Relaxed structures from a DFT study of Pd on Co's site in CoSi (P213)

They can include metastable forms and reference structures, such as a clean host or a free molecule. Learned potentials proposed many of the starting structures, and made any amorphous part.

A periodic cell (Co63PdSi64), relaxed in PBEsol:
128
Lattice="0 8.7707 8.7707 8.7707 0 8.7707 8.7707 8.7707 0" pbc="T T T"
Pd 0.646 0.65 0.648
Co 5.024 5.028 0.64
Co 8.116 7.206 1.546
Co 3.757 2.85 1.556
Co 5.936 3.748 2.835
Co 1.554 3.76 2.849
Co 5.927 8.124 2.841
Co 10.334 8.139 2.843
Si 5.071 5.892 2.881
Si 9.459 10.326 2.97
Si 3.702 3.705 3.704
Co 2.833 5.94 3.747
Co 7.215 5.941 3.747
Si 8.085 8.086 3.692
Co 2.847 1.557 3.759
Co 7.21 10.328 3.751
Co 5.025 0.641 5.026
Co 0.638 5.027 5.027
Co 5.025 5.028 5.027
Co 9.407 5.028 5.025
Co 5.024 9.411 5.027
Co 9.408 9.408 5.041
Si 5.889 2.882 5.073
Si 5.89 7.266 5.076
Si 10.274 7.264 5.075
Si 10.284 11.659 5.089
Co 3.745 2.836 5.938
Co 8.12 2.843 5.929
Si 2.879 5.074 5.891
Si 7.262 5.077 5.892
Co 3.745 7.218 5.939
Co 8.128 7.22 5.937
Co 12.512 7.216 5.937
Si 7.261 9.456 5.895
Si 11.653 9.457 5.898
Co 8.129 11.602 5.938
Co 5.938 3.748 7.217
Co 10.325 3.753 7.212
Co 1.544 8.119 7.204
Co 5.935 8.131 7.218
Co 10.321 8.131 7.218
Co 14.689 8.128 7.206
Co 5.935 12.515 7.215
Co 10.322 12.517 7.222
Si 5.074 5.893 7.264
Si 9.453 5.896 7.262
Si 5.073 10.278 7.263
Si 9.455 10.277 7.269
Si 13.836 10.279 7.261
Si 9.452 14.657 7.264
Co 7.203 1.547 8.118
Si 8.083 3.693 8.086
Co 2.84 5.93 8.122
Co 7.217 5.939 8.13
Co 11.599 5.939 8.131
Si 3.69 8.088 8.085
Si 8.081 8.085 8.083
Si 12.461 8.082 8.083
Co 2.842 10.337 8.138
Co 7.216 10.324 8.129
Co 11.601 10.325 8.131
Si 8.081 12.464 8.08
Si 12.47 12.468 8.082
Co 7.204 14.692 8.127
Co 5.025 5.027 9.409
Co 9.404 5.043 9.41
Co 5.04 9.411 9.406
Co 9.408 9.412 9.41
Co 13.78 9.415 9.407
Co 9.405 13.783 9.413
Si 10.323 2.971 9.46
Si 5.893 7.264 9.455
Si 10.274 7.27 9.457
Si 14.653 7.265 9.454
Si 10.275 11.647 9.458
Si 5.896 11.656 9.456
Si 14.66 11.658 9.451
Si 10.298 15.946 9.482
Co 8.136 2.845 10.336
Si 7.261 5.076 10.276
Si 11.656 5.09 10.285
Co 3.749 7.213 10.326
Co 8.128 7.22 10.323
Co 12.514 7.223 10.324
Si 2.968 9.462 10.325
Si 7.267 9.458 10.276
Si 11.643 9.46 10.277
Si 15.942 9.484 10.3
Co 8.129 11.604 10.323
Co 12.515 11.603 10.321
Si 7.259 13.839 10.278
Si 11.659 13.829 10.279
Co 5.936 8.132 11.6
Co 10.322 8.132 11.603
Si 9.456 10.278 11.645
Co 10.32 12.518 11.602
Co 14.706 12.516 11.602
Si 13.842 14.66 11.65
Si 9.454 5.9 11.655
Si 5.087 10.287 11.657
Si 13.826 10.28 11.66
Si 9.45 14.663 11.656
Co 7.213 5.939 12.514
Si 8.079 8.084 12.463
Si 12.465 8.084 12.471
Co 7.22 10.325 12.515
Co 11.6 10.323 12.516
Si 8.08 12.473 12.466
Si 12.467 12.47 12.468
Si 16.845 12.482 12.476
Co 11.6 14.709 12.514
Si 12.474 16.848 12.48
Si 10.276 7.263 13.838
Co 9.412 9.408 13.782
Si 10.277 11.662 13.827
Si 14.657 11.651 13.844
Co 13.792 13.795 13.793
Si 14.656 16.034 13.836
Co 8.125 7.208 14.69
Si 7.262 9.455 14.655
Si 11.655 9.453 14.661
Co 12.512 11.603 14.707
Si 11.648 13.846 14.659
Si 16.031 13.838 14.657
Si 9.481 10.302 15.944
Si 13.834 14.659 16.032
Si 12.479 12.477 16.846
Si 16.806 16.809 16.807
